Relaxed structures from a DFT study of the reaction O-SiH2(NEt2)* + H → O-SiH2(NEtCHMe)* + H2 (hydrogen abstraction by a radical; following O-H* + SiH2(NEt2)2 → O-SiH2(NEt2)* + HNEt2; the grafted Si is bonded to one O of the surface) on α-cristobalite SiO2(101) with 4.9 single silanols per nm²

They can include metastable forms, forms that only their symmetry keeps from distorting, and reference structures, such as a clean host or a free molecule. Many lattices were held, and may come from another functional. Learned potentials proposed many of the starting structures, and made any amorphous part.

A slab (4 C, 27 H, 1 N, 64 O and 33 Si atoms), relaxed in r2SCAN+rVV10 with the first 40 atoms held:
129
Lattice="12.8567 0 0 -2.0524 12.6918 0 0 0 25" pbc="T T F"
H 7.08 2.814 6
H 3.353 5.987 6
H -0.375 9.16 6
H 8.755 12.333 6
H 1.73 0.184 6.474
H 10.859 3.357 6.474
H 7.132 6.53 6.474
H 3.405 9.703 6.474
O 5.86 1.102 7.332
O 2.133 4.275 7.332
O 11.262 7.448 7.332
O 7.535 10.621 7.332
Si 6.589 2.542 7.355
Si 2.862 5.715 7.355
Si -0.866 8.888 7.355
Si 8.264 12.061 7.355
Si 2.254 0.295 7.843
O 9.267 0.518 7.774
Si 11.383 3.467 7.843
O 5.539 3.691 7.774
Si 7.656 6.64 7.843
O 1.812 6.864 7.774
Si 3.929 9.813 7.843
O 10.941 10.037 7.774
O 0 2.816 7.898
O 9.129 5.989 7.898
O 5.402 9.162 7.898
O 1.675 12.335 7.898
Si 5.232 0.017 8.345
O 2.383 1.84 8.29
Si 1.505 3.19 8.345
O 11.512 5.013 8.29
Si 10.634 6.363 8.345
O 7.785 8.186 8.29
Si 6.907 9.536 8.345
O 4.058 11.358 8.29
O 7.806 2.577 8.414
O 4.078 5.75 8.414
O 0.351 8.923 8.414
O 9.481 12.096 8.414
Si 9.108 1.722 8.849
O 10.41 2.677 8.866
Si 5.378 4.891 8.855
O 6.68 5.848 8.866
Si 1.65 8.065 8.854
O 2.954 9.019 8.867
Si 10.78 11.239 8.853
O -0.773 12.194 8.866
O 5.256 0.656 9.824
O 1.532 3.834 9.823
O 10.658 7.011 9.82
O 6.903 10.162 9.834
O 5.192 4.301 10.349
O 1.44 7.491 10.35
O 8.928 1.155 10.351
O 10.579 10.672 10.353
O 0.088 2.153 11.229
O 9.178 5.351 11.214
O 1.755 11.666 11.234
Si 4.584 0.398 11.263
Si 0.86 3.579 11.261
Si 9.973 6.764 11.254
O 5.464 8.522 11.31
Si 6.249 9.938 11.293
O 3.553 1.598 11.592
O -0.171 4.776 11.594
O 8.958 7.971 11.588
O 5.245 11.159 11.628
Si 9.403 1.382 11.881
Si 5.658 4.515 11.888
Si 1.922 7.679 11.887
Si 11.061 10.866 11.888
O 10.869 0.766 12.148
O 7.135 3.913 12.148
O 3.387 7.05 12.106
O -0.321 10.256 12.112
O 9.527 2.948 12.26
O 5.769 6.08 12.256
O 2.046 9.243 12.281
O -1.676 12.429 12.286
O 5.738 0.428 12.395
Si 12.421 1.128 12.378
O 2.017 3.599 12.392
Si 8.677 4.318 12.366
O 11.13 6.767 12.385
Si 4.921 7.449 12.407
O 7.431 9.966 12.4
Si 1.224 10.628 12.368
Si 3.335 2.724 12.74
Si -0.407 5.901 12.74
O 8.344 0.613 12.826
O 4.611 3.713 12.831
O 0.865 6.894 12.832
Si 8.741 9.082 12.752
O 10.019 10.073 12.836
Si 5.029 12.293 12.768
O -0.198 1.832 13.834
O 8.916 5.023 13.82
O 1.431 11.329 13.829
O 5.047 8.053 13.903
H 9.83 4.997 14.143
H 0.718 1.812 14.152
O 2.982 1.992 14.155
O -0.77 5.171 14.153
H 5.929 8.259 14.237
O 8.42 8.353 14.168
H 2.294 11.183 14.239
O 4.779 11.613 14.202
H 3.326 1.099 14.282
H -0.403 4.291 14.302
H 8.693 7.433 14.268
H 8.095 11.632 14.361
H 6.56 1.882 14.916
H 9.827 1.297 15.099
H 8.101 2.734 15.081
H 9.55 12.311 15.089
C 8.525 11.997 15.299
C 7.246 2.341 15.636
H 6.309 10.285 15.701
Si 5.474 11.5 15.709
C 9.797 0.485 15.841
H 8.56 11.166 16.009
H 6.733 3.192 16.093
N 8.411 0.177 16.192
H 4.32 11.379 16.625
H 10.295 0.873 16.742
C 7.676 1.339 16.704
H 6.792 0.979 17.243
H 8.312 1.84 17.448

A slab (4 C, 27 H, 1 N, 64 O and 33 Si atoms), relaxed in r2SCAN+rVV10 with the first 40 atoms held:
129
Lattice="12.8567 0 0 -2.0524 12.6918 0 0 0 25" pbc="T T F"
H 7.08 2.814 6
H 3.353 5.987 6
H -0.375 9.16 6
H 8.755 12.333 6
H 1.73 0.184 6.474
H 10.859 3.357 6.474
H 7.132 6.53 6.474
H 3.405 9.703 6.474
O 5.86 1.102 7.332
O 2.133 4.275 7.332
O 11.262 7.448 7.332
O 7.535 10.621 7.332
Si 6.589 2.542 7.355
Si 2.862 5.715 7.355
Si -0.866 8.888 7.355
Si 8.264 12.061 7.355
Si 2.254 0.295 7.843
O 9.267 0.518 7.774
Si 11.383 3.467 7.843
O 5.539 3.691 7.774
Si 7.656 6.64 7.843
O 1.812 6.864 7.774
Si 3.929 9.813 7.843
O 10.941 10.037 7.774
O 0 2.816 7.898
O 9.129 5.989 7.898
O 5.402 9.162 7.898
O 1.675 12.335 7.898
Si 5.232 0.017 8.345
O 2.383 1.84 8.29
Si 1.505 3.19 8.345
O 11.512 5.013 8.29
Si 10.634 6.363 8.345
O 7.785 8.186 8.29
Si 6.907 9.536 8.345
O 4.058 11.358 8.29
O 7.806 2.577 8.414
O 4.078 5.75 8.414
O 0.351 8.923 8.414
O 9.481 12.096 8.414
Si 9.107 1.722 8.849
O 10.409 2.678 8.865
Si 5.377 4.888 8.853
O 6.679 5.847 8.867
Si 1.652 8.068 8.862
O 2.957 9.02 8.865
Si 10.776 11.238 8.85
O -0.773 12.188 8.868
O 5.28 0.655 9.822
O 1.535 3.831 9.824
O 10.667 7.005 9.823
O 6.893 10.169 9.833
O 5.18 4.271 10.335
O 10.523 10.673 10.342
O 8.929 1.153 10.35
O 1.474 7.54 10.383
Si 4.588 0.385 11.249
O 0.081 2.154 11.226
O 9.166 5.354 11.208
O 1.765 11.654 11.191
Si 0.867 3.573 11.265
Si 9.977 6.757 11.253
O 5.471 8.522 11.306
Si 6.256 9.939 11.297
O 3.55 1.586 11.553
O -0.147 4.784 11.602
O 8.969 7.972 11.582
O 5.251 11.15 11.666
Si 9.404 1.389 11.88
Si 5.644 4.482 11.873
Si 1.917 7.741 11.934
Si 11.044 10.86 11.863
O -0.339 10.232 11.999
O 10.866 0.765 12.149
O 7.128 3.898 12.13
O 9.532 2.957 12.247
O 5.739 6.053 12.209
O 3.385 7.13 12.205
O -1.681 12.421 12.267
O 5.731 0.423 12.396
Si 12.42 1.122 12.373
O 2.023 3.574 12.398
Si 8.666 4.315 12.355
O 11.126 6.75 12.393
Si 4.953 7.446 12.411
O 2.007 9.295 12.379
O 7.445 9.967 12.392
Si 1.171 10.684 12.359
Si 3.336 2.68 12.73
Si -0.397 5.903 12.747
Si 8.748 9.081 12.744
O 8.333 0.639 12.828
O 4.607 3.68 12.827
O 0.854 6.923 12.849
O 10.029 10.066 12.845
Si 5.031 12.308 12.773
O 1.249 11.52 13.74
O -0.192 1.821 13.828
O 8.888 5.02 13.812
O 5.228 8.011 13.907
H 3.194 0.934 14.097
H 0.723 1.788 14.147
O 3.009 1.889 14.118
O 8.399 8.333 14.15
H 9.795 4.978 14.15
O -0.738 5.169 14.163
H 8.701 7.421 14.248
H 6.152 8.161 14.156
O 4.838 11.645 14.233
H -0.404 4.271 14.281
H 1.841 11.249 14.53
H 3.618 9.353 14.777
H 2.018 8.991 15.388
H 5.657 0.644 15.732
C 2.974 9.46 15.651
Si 4.131 11.953 15.671
N 2.742 10.909 15.849
H -0.005 10.87 15.981
H 3.798 7.7 16.554
H 5.149 11.734 16.724
C 3.603 8.738 16.832
C 0.494 10.614 16.918
H 0.54 9.525 16.994
C 1.874 11.248 16.999
H 1.771 12.339 17.015
H 4.557 9.191 17.115
H 2.952 8.733 17.711
H -0.12 10.975 17.746
H 2.355 10.965 17.947

A slab (4 C, 27 H, 1 N, 64 O and 33 Si atoms), relaxed in r2SCAN+rVV10 with the first 40 atoms held:
129
Lattice="12.8567 0 0 -2.0524 12.6918 0 0 0 25" pbc="T T F"
H 7.08 2.814 6
H 3.353 5.987 6
H -0.375 9.16 6
H 8.755 12.333 6
H 1.73 0.184 6.474
H 10.859 3.357 6.474
H 7.132 6.53 6.474
H 3.405 9.703 6.474
O 5.86 1.102 7.332
O 2.133 4.275 7.332
O 11.262 7.448 7.332
O 7.535 10.621 7.332
Si 6.589 2.542 7.355
Si 2.862 5.715 7.355
Si -0.866 8.888 7.355
Si 8.264 12.061 7.355
Si 2.254 0.295 7.843
O 9.267 0.518 7.774
Si 11.383 3.467 7.843
O 5.539 3.691 7.774
Si 7.656 6.64 7.843
O 1.812 6.864 7.774
Si 3.929 9.813 7.843
O 10.941 10.037 7.774
O 0 2.816 7.898
O 9.129 5.989 7.898
O 5.402 9.162 7.898
O 1.675 12.335 7.898
Si 5.232 0.017 8.345
O 2.383 1.84 8.29
Si 1.505 3.19 8.345
O 11.512 5.013 8.29
Si 10.634 6.363 8.345
O 7.785 8.186 8.29
Si 6.907 9.536 8.345
O 4.058 11.358 8.29
O 7.806 2.577 8.414
O 4.078 5.75 8.414
O 0.351 8.923 8.414
O 9.481 12.096 8.414
Si 10.775 11.238 8.848
Si 9.107 1.72 8.852
O 10.41 2.677 8.865
Si 5.379 4.894 8.852
O 6.682 5.848 8.866
Si 1.651 8.066 8.854
O 2.954 9.021 8.866
O -0.773 12.188 8.869
O 5.247 0.622 9.845
O 1.537 3.823 9.828
O 10.675 7.008 9.821
O 6.929 10.177 9.824
O 10.524 10.656 10.333
O 8.923 1.157 10.354
O 5.192 4.326 10.354
O 1.456 7.494 10.353
O 0.117 2.111 11.226
O 9.221 5.315 11.201
O 5.466 8.507 11.22
Si 4.612 0.379 11.31
Si 0.874 3.542 11.267
Si 9.998 6.736 11.252
Si 6.259 9.921 11.266
O 1.753 11.664 11.303
O -0.171 4.727 11.61
O 8.966 7.929 11.588
O 5.25 11.128 11.62
O 3.608 1.602 11.651
Si 9.409 1.359 11.887
Si 5.679 4.539 11.885
Si 1.925 7.682 11.893
Si 11.037 10.825 11.856
O -0.355 10.167 12.005
O 10.881 0.738 12.115
O 7.152 3.926 12.125
O 3.404 7.081 12.128
O 9.535 2.924 12.279
O 5.792 6.104 12.271
O 2.019 9.237 12.317
O -1.667 12.381 12.266
O 5.774 0.389 12.434
Si 12.433 1.083 12.367
O 2.028 3.571 12.401
Si 8.699 4.3 12.36
O 11.153 6.742 12.387
Si 4.946 7.477 12.366
O 7.421 9.91 12.391
Si 1.158 10.605 12.377
Si -0.39 5.866 12.741
Si 8.736 9.042 12.744
O 8.358 0.589 12.833
Si 3.371 2.748 12.77
O 4.635 3.755 12.838
O 0.887 6.854 12.822
O 10.006 10.044 12.832
Si 5.066 12.242 12.79
O -0.2 1.776 13.827
O 8.919 5.029 13.807
O 5.141 8.182 13.824
O 1.249 11.275 13.838
H 0.685 1.681 14.206
O 3.037 2.091 14.224
H 9.818 4.97 14.164
O -0.732 5.162 14.172
H 8.673 7.365 14.22
H 6.047 8.208 14.165
O 8.424 8.297 14.159
O 4.938 11.543 14.242
H -0.384 4.273 14.316
H 4.767 10.595 14.264
H 3.683 1.489 14.606
H -0.4 7.948 14.879
H -1.49 9.322 14.935
H 2.655 8.523 14.969
H -0.919 11.709 15.048
Si 0.444 11.181 15.286
H 1.617 7.19 15.495
C -0.787 8.738 15.538
C 2.226 8.028 15.845
N 0.299 9.63 15.953
H 1.244 12.035 16.192
H 10.482 7.516 16.325
H 3.049 7.618 16.437
C 11.321 8.107 16.702
C 1.411 9.011 16.676
H 2.063 9.816 17.033
H -0.899 7.435 17.284
H 10.925 8.876 17.369
H 1.026 8.512 17.573

A slab (4 C, 27 H, 1 N, 64 O and 33 Si atoms), relaxed in r2SCAN+rVV10 with the first 40 atoms held:
129
Lattice="12.8567 0 0 -2.0524 12.6918 0 0 0 25" pbc="T T F"
H 7.08 2.814 6
H 3.353 5.987 6
H -0.375 9.16 6
H 8.755 12.333 6
H 1.73 0.184 6.474
H 10.859 3.357 6.474
H 7.132 6.53 6.474
H 3.405 9.703 6.474
O 5.86 1.102 7.332
O 2.133 4.275 7.332
O 11.262 7.448 7.332
O 7.535 10.621 7.332
Si 6.589 2.542 7.355
Si 2.862 5.715 7.355
Si -0.866 8.888 7.355
Si 8.264 12.061 7.355
Si 2.254 0.294 7.843
O 9.266 0.518 7.774
Si 11.383 3.467 7.843
O 5.539 3.691 7.774
Si 7.656 6.64 7.843
O 1.812 6.864 7.774
Si 3.929 9.813 7.843
O 10.942 10.037 7.774
O 0 2.816 7.898
O 9.129 5.989 7.898
O 5.402 9.162 7.898
O 1.675 12.335 7.898
Si 5.232 0.017 8.345
O 2.383 1.84 8.29
Si 1.505 3.19 8.345
O 11.512 5.013 8.29
Si 10.634 6.363 8.345
O 7.785 8.186 8.29
Si 6.907 9.536 8.345
O 4.058 11.358 8.29
O 7.806 2.577 8.414
O 4.078 5.75 8.414
O 0.351 8.923 8.414
O 9.48 12.096 8.414
Si 9.107 1.721 8.851
O 10.409 2.677 8.865
Si 5.377 4.889 8.854
O 6.679 5.847 8.867
Si 1.652 8.069 8.86
O 2.958 9.019 8.866
Si 10.776 11.238 8.851
O -0.773 12.189 8.868
O 5.283 0.652 9.824
O 1.536 3.829 9.826
O 10.667 7.005 9.823
O 6.901 10.163 9.834
O 5.177 4.285 10.34
O 10.53 10.67 10.342
O 8.927 1.154 10.352
O 1.462 7.543 10.38
O 0.084 2.147 11.226
O 9.17 5.348 11.206
O 1.771 11.646 11.192
Si 4.594 0.378 11.251
Si 0.869 3.566 11.265
Si 9.977 6.753 11.253
O 5.476 8.514 11.309
Si 6.26 9.932 11.296
O 3.553 1.577 11.554
O -0.147 4.774 11.603
O 8.968 7.965 11.586
O 5.255 11.147 11.647
Si 9.402 1.385 11.883
Si 5.641 4.488 11.88
Si 1.913 7.734 11.928
Si 11.048 10.855 11.865
O -0.333 10.23 12.007
O 10.865 0.763 12.15
O 7.126 3.903 12.129
O 5.736 6.055 12.24
O 3.38 7.115 12.176
O 9.527 2.953 12.256
O -1.68 12.416 12.268
O 5.735 0.413 12.399
Si 12.42 1.116 12.373
O 2.026 3.565 12.399
Si 8.665 4.314 12.356
O 11.127 6.744 12.392
Si 4.939 7.447 12.414
O 2.013 9.286 12.385
O 7.445 9.961 12.396
Si 1.18 10.677 12.362
Si 3.339 2.672 12.73
Si -0.398 5.896 12.747
Si 8.75 9.075 12.749
O 8.334 0.628 12.829
O 4.607 3.675 12.828
O 0.854 6.915 12.845
O 10.031 10.061 12.843
Si 5.035 12.293 12.767
O 1.266 11.508 13.747
O -0.191 1.814 13.83
O 8.885 5.026 13.811
O 5.165 8.034 13.909
H 3.189 0.92 14.088
H 0.723 1.778 14.149
O 3.019 1.877 14.119
H 9.79 4.983 14.153
O -0.734 5.164 14.165
H 8.685 7.408 14.241
H 6.078 8.202 14.182
O 8.411 8.33 14.157
O 4.849 11.6 14.212
H -0.41 4.261 14.277
H 1.882 11.239 14.513
H 0.991 9.048 15.016
H 3.545 9.211 15.09
H 1.812 7.661 15.727
Si 4.248 11.84 15.707
H 5.974 0.575 15.928
C 1.601 8.724 15.863
C 2.912 9.487 15.938
N 2.748 10.964 15.893
H 0.809 11.106 16.675
H 5.276 11.357 16.658
H 1.731 12.596 16.697
H 1.005 8.83 16.773
H 3.458 9.19 16.845
C 1.801 11.519 16.884
C 2.179 11.271 18.338
H 2.217 10.204 18.568
H 3.155 11.703 18.576
H 1.439 11.728 19

A slab (4 C, 28 H, 1 N, 64 O and 33 Si atoms, net moment 1 μB), relaxed in r2SCAN+rVV10 with the first 40 atoms held:
130
Lattice="12.8567 0 0 -2.0524 12.6918 0 0 0 25" pbc="T T F"
H 7.08 2.814 6
H 3.353 5.987 6
H -0.375 9.16 6
H 8.755 12.333 6
H 1.73 0.184 6.474
H 10.859 3.357 6.474
H 7.132 6.53 6.474
H 3.405 9.703 6.474
O 5.86 1.102 7.332
O 2.133 4.275 7.332
O 11.262 7.448 7.332
O 7.535 10.621 7.332
Si 6.589 2.542 7.355
Si 2.862 5.715 7.355
Si -0.866 8.888 7.355
Si 8.264 12.061 7.355
Si 2.254 0.294 7.843
O 9.266 0.518 7.774
Si 11.383 3.467 7.843
O 5.539 3.691 7.774
Si 7.656 6.64 7.843
O 1.812 6.864 7.774
Si 3.929 9.813 7.843
O 10.942 10.037 7.774
O 0 2.816 7.898
O 9.129 5.989 7.898
O 5.402 9.162 7.898
O 1.675 12.335 7.898
Si 5.232 0.017 8.345
O 2.383 1.84 8.29
Si 1.505 3.19 8.345
O 11.512 5.013 8.29
Si 10.634 6.363 8.345
O 7.785 8.186 8.29
Si 6.907 9.536 8.345
O 4.058 11.358 8.29
O 7.806 2.577 8.414
O 4.078 5.75 8.414
O 0.351 8.923 8.414
O 9.48 12.096 8.414
Si 9.108 1.721 8.849
O 10.409 2.678 8.865
Si 5.377 4.889 8.854
O 6.679 5.847 8.867
Si 1.651 8.068 8.86
O 2.957 9.018 8.865
Si 10.776 11.238 8.85
O -0.774 12.189 8.868
O 5.284 0.655 9.821
O 1.536 3.829 9.826
O 10.666 7.006 9.822
O 6.9 10.162 9.835
O 8.931 1.151 10.349
O 5.18 4.286 10.342
O 10.525 10.67 10.34
O 1.455 7.54 10.377
Si 4.594 0.376 11.247
O 0.087 2.145 11.226
O 9.169 5.35 11.205
O 1.776 11.641 11.182
Si 0.871 3.565 11.266
Si 9.977 6.754 11.253
O 5.483 8.511 11.312
Si 6.264 9.93 11.299
O 3.551 1.573 11.554
O -0.149 4.77 11.605
O 8.969 7.966 11.587
O 5.258 11.143 11.657
Si 9.408 1.386 11.879
Si 5.644 4.486 11.882
Si 1.912 7.728 11.923
Si 11.049 10.853 11.86
O -0.332 10.226 11.992
O 10.87 0.761 12.147
O 7.129 3.9 12.129
O 9.534 2.954 12.246
O 5.737 6.052 12.246
O 3.38 7.107 12.157
Si 1.18 10.671 12.348
O -1.675 12.414 12.265
O 5.736 0.412 12.395
Si 12.424 1.114 12.373
O 2.028 3.564 12.398
Si 8.669 4.313 12.354
O 11.128 6.743 12.39
Si 4.936 7.444 12.411
O 2.012 9.28 12.379
O 7.451 9.962 12.397
Si 3.34 2.669 12.729
Si -0.398 5.894 12.746
O 8.336 0.634 12.824
O 4.61 3.669 12.826
O 0.857 6.908 12.844
Si 8.753 9.075 12.751
O 10.035 10.06 12.843
Si 5.039 12.298 12.768
O 1.258 11.505 13.733
O -0.187 1.807 13.831
O 8.891 5.018 13.811
O 5.137 8.032 13.91
H 3.188 0.918 14.088
O 3.018 1.876 14.118
H 0.728 1.771 14.151
H 9.797 4.975 14.152
O -0.743 5.164 14.164
H 6.043 8.193 14.207
O 8.419 8.334 14.161
O 4.854 11.627 14.223
H -0.398 4.272 14.293
H 8.695 7.413 14.252
H 1.883 11.249 14.492
H 1.047 9.011 15.049
H 3.607 9.285 15.111
Si 4.224 11.937 15.695
H 5.893 0.669 15.83
H 1.941 7.682 15.79
C 1.678 8.737 15.898
C 2.952 9.56 15.942
N 2.749 11.017 15.888
H 0.783 11.107 16.606
H 1.651 12.63 16.615
H 5.244 11.536 16.69
H 1.087 8.838 16.812
C 1.752 11.562 16.835
H 3.525 9.274 16.876
H 4.222 8.786 18.087
C 2.094 11.367 18.304
H 2.179 10.31 18.564
H 3.042 11.849 18.56
H 1.313 11.807 18.93

A slab (4 C, 28 H, 1 N, 64 O and 33 Si atoms, net moment 1 μB), relaxed in r2SCAN+rVV10 with the first 40 atoms held:
130
Lattice="12.8567 0 0 -2.0524 12.6918 0 0 0 25" pbc="T T F"
H 7.08 2.814 6
H 3.353 5.987 6
H -0.375 9.16 6
H 8.755 12.333 6
H 1.73 0.184 6.474
H 10.859 3.357 6.474
H 7.132 6.53 6.474
H 3.405 9.703 6.474
O 5.86 1.102 7.332
O 2.133 4.275 7.332
O 11.262 7.448 7.332
O 7.535 10.621 7.332
Si 6.589 2.542 7.355
Si 2.862 5.715 7.355
Si -0.866 8.888 7.355
Si 8.264 12.061 7.355
Si 2.254 0.294 7.843
O 9.266 0.518 7.774
Si 11.383 3.467 7.843
O 5.539 3.691 7.774
Si 7.656 6.64 7.843
O 1.812 6.864 7.774
Si 3.929 9.813 7.843
O 10.942 10.037 7.774
O 0 2.816 7.898
O 9.129 5.989 7.898
O 5.402 9.162 7.898
O 1.675 12.335 7.898
Si 5.232 0.017 8.345
O 2.383 1.84 8.29
Si 1.505 3.19 8.345
O 11.512 5.013 8.29
Si 10.634 6.363 8.345
O 7.785 8.186 8.29
Si 6.907 9.536 8.345
O 4.058 11.358 8.29
O 7.806 2.577 8.414
O 4.078 5.75 8.414
O 0.351 8.923 8.414
O 9.48 12.096 8.414
Si 9.107 1.721 8.85
O 10.409 2.677 8.865
Si 5.377 4.889 8.853
O 6.679 5.847 8.867
Si 1.652 8.068 8.861
O 2.957 9.02 8.865
Si 10.776 11.238 8.851
O -0.773 12.189 8.868
O 5.279 0.649 9.826
O 1.533 3.828 9.826
O 10.665 7.007 9.822
O 6.903 10.165 9.832
O 5.18 4.282 10.339
O 10.527 10.673 10.342
O 8.927 1.154 10.351
O 1.467 7.537 10.38
O 0.077 2.151 11.228
O 9.165 5.355 11.208
O 1.755 11.655 11.195
Si 4.588 0.382 11.254
Si 0.863 3.569 11.265
Si 9.974 6.759 11.253
O 5.463 8.527 11.304
Si 6.253 9.941 11.291
O 3.555 1.587 11.56
O -0.153 4.779 11.601
O 8.965 7.972 11.584
O 5.254 11.163 11.635
Si 9.398 1.389 11.883
Si 5.643 4.495 11.877
Si 1.914 7.731 11.929
Si 11.038 10.86 11.866
O -0.345 10.232 12.013
O 7.124 3.906 12.133
O 10.859 0.764 12.154
O 9.527 2.958 12.248
O 5.742 6.065 12.221
O 3.382 7.119 12.189
O -1.685 12.421 12.269
O 5.723 0.405 12.41
Si 12.413 1.121 12.376
O 2.019 3.57 12.399
Si 8.664 4.318 12.357
O 11.124 6.751 12.392
Si 4.943 7.455 12.412
O 2.008 9.287 12.372
O 7.436 9.966 12.394
Si 1.171 10.671 12.353
Si 3.338 2.687 12.732
Si -0.402 5.9 12.745
Si 8.739 9.081 12.746
O 8.323 0.641 12.828
O 4.602 3.693 12.826
O 0.853 6.914 12.844
O 10.019 10.069 12.844
Si 5.033 12.297 12.768
O -0.199 1.817 13.833
O 8.888 5.024 13.813
O 1.254 11.496 13.751
O 5.191 8.034 13.906
H 3.204 0.948 14.11
O 3.02 1.901 14.126
H 0.715 1.785 14.154
H 9.794 4.981 14.153
O -0.742 5.168 14.162
H 6.109 8.178 14.177
O 8.395 8.337 14.154
O 4.866 11.589 14.204
H -0.409 4.27 14.283
H 8.69 7.422 14.253
H 1.902 11.232 14.456
H 0.795 9.002 15.204
H 3.66 9.066 15.208
H 1.791 7.628 15.683
C 2.83 9.465 15.781
Si 4.376 11.672 15.754
C 1.58 8.675 15.906
N 2.832 10.872 15.93
H 6.198 0.381 16.169
H 5.418 11.006 16.562
H 0.867 11.058 16.634
H 1.824 12.529 16.703
H 1.138 8.718 16.91
C 1.859 11.449 16.881
H 3.847 8.035 17.868
C 2.199 11.163 18.335
H 3.96 7.638 18.491
H 2.283 10.088 18.511
H 3.153 11.623 18.611
H 1.427 11.563 18.997

A slab (4 C, 26 H, 1 N, 64 O and 33 Si atoms, net moment 1 μB), relaxed in r2SCAN+rVV10 with the first 40 atoms held:
128
Lattice="12.8567 0 0 -2.0524 12.6918 0 0 0 25" pbc="T T F"
H 7.08 2.814 6
H 3.353 5.987 6
H -0.375 9.16 6
H 8.755 12.333 6
H 1.73 0.184 6.474
H 10.859 3.357 6.474
H 7.132 6.53 6.474
H 3.405 9.703 6.474
O 5.86 1.102 7.332
O 2.133 4.275 7.332
O 11.262 7.448 7.332
O 7.535 10.621 7.332
Si 6.589 2.542 7.355
Si 2.862 5.715 7.355
Si -0.866 8.888 7.355
Si 8.264 12.061 7.355
Si 2.254 0.294 7.843
O 9.266 0.518 7.774
Si 11.383 3.467 7.843
O 5.539 3.691 7.774
Si 7.656 6.64 7.843
O 1.812 6.864 7.774
Si 3.929 9.813 7.843
O 10.942 10.037 7.774
O 0 2.816 7.898
O 9.129 5.989 7.898
O 5.402 9.162 7.898
O 1.675 12.335 7.898
Si 5.232 0.017 8.345
O 2.383 1.84 8.29
Si 1.505 3.19 8.345
O 11.512 5.013 8.29
Si 10.634 6.363 8.345
O 7.785 8.186 8.29
Si 6.907 9.536 8.345
O 4.058 11.358 8.29
O 7.806 2.577 8.414
O 4.078 5.75 8.414
O 0.351 8.923 8.414
O 9.48 12.096 8.414
Si 9.107 1.72 8.847
Si 5.377 4.891 8.848
Si 10.775 11.239 8.849
O 10.409 2.676 8.865
O 6.68 5.847 8.867
Si 1.651 8.066 8.857
O 2.953 9.022 8.867
O -0.771 12.188 8.868
O 5.282 0.64 9.834
O 1.556 3.821 9.83
O 10.653 7.005 9.827
O 6.907 10.171 9.828
O 8.924 1.127 10.336
O 5.177 4.28 10.33
O 10.528 10.686 10.345
O 1.469 7.503 10.363
O 0.135 2.109 11.214
Si 4.647 0.379 11.287
Si 0.903 3.534 11.273
O 9.235 5.349 11.274
Si 10.023 6.763 11.293
O 5.505 8.521 11.315
Si 6.301 9.931 11.304
O 1.815 11.652 11.271
O 3.607 1.574 11.619
O -0.12 4.725 11.633
O 9.02 7.968 11.665
O 5.29 11.141 11.673
Si 9.452 1.356 11.848
Si 5.72 4.492 11.84
Si 1.969 7.669 11.897
O -0.294 10.185 11.925
Si 11.093 10.841 11.852
O 7.181 3.839 12.033
O 10.913 0.699 12.059
O 3.446 7.057 12.106
O 9.603 2.922 12.199
O 5.844 6.057 12.187
Si 12.45 1.075 12.344
O 2.061 9.225 12.343
Si 1.209 10.595 12.344
O -1.598 12.399 12.284
O 5.796 0.415 12.425
O 2.058 3.516 12.412
Si 8.708 4.261 12.356
O 11.216 6.747 12.385
Si 4.999 7.417 12.395
O 7.501 9.97 12.378
Si 3.421 2.718 12.747
O 8.401 0.624 12.83
O 4.681 3.722 12.826
Si -0.34 5.867 12.765
O 0.943 6.852 12.846
Si 8.803 9.108 12.806
Si 5.101 12.293 12.791
O 10.099 10.076 12.862
O -0.248 1.787 13.808
O 1.309 11.213 13.845
O 8.787 4.848 13.863
O 5.317 7.917 13.899
H 1.113 12.147 13.98
H 0.607 1.685 14.242
O 3.186 1.981 14.192
H 9.642 5.141 14.197
O -0.648 5.16 14.197
O 4.95 11.627 14.246
H -0.472 4.214 14.256
O 8.586 8.478 14.279
H 7.701 8.13 14.447
H 4.641 8.434 14.418
H 3.896 2.042 14.837
H 2.824 9.668 14.844
H 2.353 7.353 15.434
C 3.414 9.185 15.619
Si 4.413 11.679 15.782
H 3.142 12.443 15.781
C 2.878 7.923 16.204
N 4.178 10.074 16.375
H 5.936 7.934 16.473
H 6.86 9.44 16.498
H 3.659 7.277 16.619
H 5.411 12.308 16.672
H 2.156 8.118 17.013
C 6.196 8.799 17.086
C 4.951 9.565 17.512
H 6.749 8.447 17.961
H 4.301 8.934 18.126
H 5.235 10.419 18.133
